Relaxed surfaces of MnCoSb (F-43m)

Miller indices refer to the conventional cell with roughly a = 5.8 Å. A slab's termination, or an adsorbate's site, needn't be the most stable one. Unless it was free, the lattice is the bulk crystal's, which may come from another functional.

A (111) slab (3 Co, 3 Mn and 3 Sb atoms, net moment 10.8 μB), relaxed in RPBE with the first 5 atoms held:
9
Lattice="4.1619 0 0 -2.081 3.6043 0 0 0 22.7755" pbc="T T F"
Sb 0 2.403 5.998
Co 2.081 1.201 6.755
Mn 0 0 7.575
Sb 2.081 1.201 9.288
Co 0 0 10.138
Mn 0 2.403 10.983
Sb 0 0 12.696
Co 0 2.403 13.47
Mn 2.081 1.201 14.231

A (111) slab with C added as an adsorbate (1 C, 9 Co, 9 Mn and 9 Sb atoms, net moment 30.8 μB), relaxed in RPBE with the first 15 atoms held:
28
Lattice="0 7.2087 0 -6.2429 3.6043 0 0 0 22.7755" pbc="T T F"
Sb -4.162 2.403 5.998
Sb 0 2.403 5.998
Sb -2.081 6.007 5.998
Co -2.081 1.201 6.755
Co -4.162 4.806 6.755
Co 0 4.806 6.755
Mn 0 0 7.575
Mn -2.081 3.604 7.575
Mn -4.162 7.209 7.575
Sb -2.081 1.201 9.288
Sb -4.162 4.806 9.288
Sb 0 4.806 9.288
Co 0 0 10.138
Co -2.081 3.604 10.138
Co -4.162 7.209 10.138
Mn -4.122 2.38 10.973
Mn -0.012 2.425 10.977
Mn -2.106 6.007 10.977
Sb -0.027 0.016 12.607
Sb -2.068 3.666 12.751
Sb -4.208 7.166 12.751
Co -4.107 2.371 13.512
Co -0.035 2.368 13.456
Co -2.069 6.055 13.456
Mn -2.056 1.187 14.195
Mn -4.312 4.678 14.448
Mn -6.208 8.604 14.448
C -5.087 2.937 14.902

A (111) slab (9 Co, 9 Mn and 9 Sb atoms, net moment 32.1 μB), relaxed in RPBE with the first 15 atoms held:
27
Lattice="0 7.2087 0 -6.2429 3.6043 0 0 0 22.7755" pbc="T T F"
Sb -4.162 2.403 5.998
Sb 0 2.403 5.998
Sb -2.081 6.007 5.998
Co -2.081 1.201 6.755
Co -4.162 4.806 6.755
Co 0 4.806 6.755
Mn 0 0 7.575
Mn -2.081 3.604 7.575
Mn -4.162 7.209 7.575
Sb -2.081 1.201 9.288
Sb -4.162 4.806 9.288
Sb 0 4.806 9.288
Co 0 0 10.138
Co -2.081 3.604 10.138
Co -4.162 7.209 10.138
Mn -4.161 2.402 10.977
Mn -6.242 6.005 10.987
Mn -2.079 6.007 10.987
Sb -6.237 3.601 12.698
Sb -2.082 3.606 12.697
Sb -4.164 7.209 12.697
Co -4.16 2.402 13.472
Co -0.002 2.4 13.472
Co -2.079 6.01 13.472
Mn -2.08 1.201 14.234
Mn -4.162 4.807 14.247
Mn -0.001 4.805 14.247
